Relaxed structures: Fm-3m Rh(111) on C2/c Lu2SiO5(11-1)

12 cells of Rh(111) on 1 of Lu2SiO5(11-1), with [01-1] along [1-10]; the film is strained by +0.4% and −3.4% in the plane and +1.0% along its normal. The learned potential PET-MAD placed the film on the substrate, for up to three pairs of terminations. DFT then relaxed up to 6 Å on each side of the interface, with the rest of the substrate held and the rest of the film rigid, and the same atoms of each slab alone.

The slab of C2/c Lu2SiO5(11-1) alone (32 Lu, 80 O and 16 Si atoms), relaxed in r2SCAN+rVV10:
128
Lattice="7.7949 0 0 -0.1681 9.3127 0 0 0 34.56" pbc="T T F"
O 3.351 8.347 6.503
O 0.935 3.575 6.658
Lu 3.955 6.334 6.871
O 0.487 0.863 7.206
O 5.238 4.662 7.276
Lu 1.32 8.329 7.349
O 2.917 1.814 7.361
Si 1.365 2.218 7.416
O 2.158 6.203 7.8
Lu 4.29 0.449 8.039
O 7.358 7.1 8.098
Lu 0.434 4.937 8.166
O 4.708 7.141 8.649
O 5.321 2.286 8.685
Si 5.157 3.9 8.69
O 1.047 2.714 9.016
Si 6.204 7.616 9.133
O 2.409 8.711 9.123
O 6.014 9.218 9.218
O 6.543 4.283 9.54
O 3.869 4.375 9.588
Lu 7.049 1.829 9.994
Lu 3.077 6.433 10.038
O 1.301 5.29 10.228
O 6.37 7.039 10.642
Si 2.051 9.252 10.632
Lu 2.283 3.304 10.725
O 0.656 0.202 10.844
O 3.123 1.267 10.833
Lu 7.297 5.178 11.383
O 2.678 8.057 11.528
O 0.356 3.135 11.68
O 6.133 1.327 11.919
O 3.627 5.735 12.099
Lu 6.776 8.572 12.194
O 3.398 3.175 12.713
Lu 4.197 1.124 12.777
O 5.827 4.277 12.752
O 0.074 6.772 12.839
Si 4.251 4.528 12.991
O 4.987 8.494 13.342
Lu 7.171 2.655 13.515
Lu 3.224 7.341 13.583
O 2.568 0.094 13.848
O 7.661 0.177 14.056
O 0.272 4.577 14.297
Si 0.128 6.194 14.355
O 5.318 1.778 14.549
O 3.912 5.032 14.516
Si 1.307 0.616 14.71
O 1.164 2.233 14.768
O 1.569 6.633 15.009
O 6.662 6.716 15.217
Lu 5.838 8.781 15.482
Lu 2.059 4.154 15.55
O 4.075 7.629 15.723
Si 4.979 2.282 16.075
O 1.362 0.038 16.227
O 3.403 2.534 16.313
Lu 5.033 5.686 16.289
O 5.832 3.635 16.352
Lu 2.286 7.551 16.871
O 5.603 1.075 16.966
O 3.097 5.482 17.146
O 1.102 3.691 17.384
O 6.391 8.098 17.564
Lu 1.913 1.622 17.659
Lu 6.961 3.487 18.241
O 6.162 5.538 18.178
O 0.796 6.64 18.217
O 2.837 9.135 18.303
Si 7.014 6.891 18.455
O 0.123 1.544 18.807
Lu 6.156 0.392 19.047
Lu 2.14 5.019 18.979
O 5.332 2.457 19.313
O 2.63 2.54 19.521
O 3.035 6.94 19.762
Si 2.892 8.557 19.82
O 0.287 4.141 20.014
O 6.676 7.395 19.981
Si 4.071 2.979 20.175
O 3.927 4.596 20.233
O 4.333 8.996 20.474
O 1.631 9.079 20.682
Lu 0.974 1.832 20.947
Lu 4.822 6.518 21.015
O 7.007 0.679 21.188
Si -0.052 4.645 21.539
O 4.125 2.401 21.691
O 6.167 4.897 21.778
O 0.801 5.998 21.817
Lu 0.002 8.049 21.753
Lu 5.218 0.601 22.336
O 0.571 3.438 22.431
O 5.865 7.838 22.621
O 3.856 6.033 22.834
O 1.559 1.141 22.954
Lu 4.695 4.008 23.113
Lu 1.935 5.851 23.733
O 1.125 7.906 23.654
O 3.575 8.99 23.695
O 5.618 2.172 23.843
Si 2.002 9.251 23.849
O 2.902 3.881 24.283
Lu 1.141 2.734 24.458
Lu 4.96 7.375 24.534
O 0.363 4.789 24.907
O 5.455 4.906 24.982
O 5.924 9.295 25.171
O 1.767 0.531 25.333
Si 5.811 1.572 25.337
O 3.128 6.443 25.419
O 7.292 2.085 25.845
Si 6.866 5.267 25.8
O 6.759 6.896 25.822
Lu 3.739 4.215 26.295
O 4.616 2.018 26.361
Lu -0.089 8.767 26.415
O 2.08 2.926 26.724
Si 2.99 7.028 26.984
O 3.992 8.322 27.004
Lu 2.843 0.725 27.109
O 6.818 4.519 27.226
O 1.55 7.74 27.175
Lu 0.273 2.84 27.62
O 3.336 5.668 27.774
O 0.796 0.844 27.943

The strained slab of Fm-3m Rh(111) alone (72 Rh atoms), relaxed in r2SCAN+rVV10:
72
Lattice="7.7949 0 0 -0.1681 9.3127 0 0 0 24" pbc="T T F"
Rh 0.444 0.839 6.539
Rh 3.042 0.838 6.539
Rh 5.64 0.839 6.539
Rh 1.701 3.167 6.539
Rh 4.299 3.167 6.539
Rh 6.897 3.167 6.539
Rh 0.36 5.495 6.539
Rh 2.958 5.495 6.539
Rh 5.556 5.495 6.539
Rh 1.617 7.823 6.539
Rh 4.215 7.823 6.539
Rh 6.813 7.823 6.539
Rh 1.737 1.641 8.706
Rh 4.336 1.641 8.707
Rh 6.934 1.641 8.706
Rh 0.396 3.97 8.707
Rh 2.994 3.969 8.706
Rh 5.593 3.969 8.706
Rh 1.653 6.298 8.706
Rh 4.252 6.298 8.706
Rh 6.85 6.298 8.706
Rh 0.312 8.626 8.707
Rh 2.91 8.626 8.707
Rh 5.509 8.626 8.706
Rh 1.776 0.113 10.905
Rh 4.374 0.113 10.905
Rh 6.972 0.112 10.905
Rh 0.434 2.441 10.905
Rh 3.033 2.441 10.905
Rh 5.631 2.441 10.905
Rh 1.692 4.769 10.905
Rh 4.29 4.769 10.905
Rh 6.888 4.769 10.905
Rh 0.35 7.097 10.905
Rh 2.949 7.097 10.905
Rh 5.547 7.097 10.905
Rh 0.473 0.904 13.108
Rh 3.071 0.904 13.108
Rh 5.669 0.904 13.108
Rh 1.73 3.232 13.108
Rh 4.328 3.232 13.108
Rh 6.926 3.232 13.108
Rh 0.389 5.56 13.108
Rh 2.987 5.56 13.108
Rh 5.585 5.56 13.108
Rh 1.646 7.888 13.108
Rh 4.244 7.888 13.108
Rh 6.842 7.888 13.108
Rh 1.763 1.686 15.288
Rh 4.361 1.686 15.288
Rh 6.96 1.686 15.288
Rh 0.422 4.014 15.288
Rh 3.02 4.014 15.288
Rh 5.619 4.014 15.288
Rh 1.679 6.343 15.288
Rh 4.277 6.343 15.288
Rh 6.876 6.343 15.288
Rh 0.338 8.671 15.288
Rh 2.936 8.671 15.288
Rh 5.535 8.671 15.288
Rh 1.8 0.149 17.452
Rh 4.399 0.149 17.452
Rh 6.997 0.149 17.452
Rh 0.459 2.477 17.452
Rh 3.057 2.477 17.452
Rh 5.656 2.477 17.452
Rh 1.716 4.805 17.452
Rh 4.315 4.805 17.452
Rh 6.913 4.805 17.452
Rh 0.375 7.133 17.452
Rh 2.973 7.133 17.452
Rh 5.572 7.133 17.452
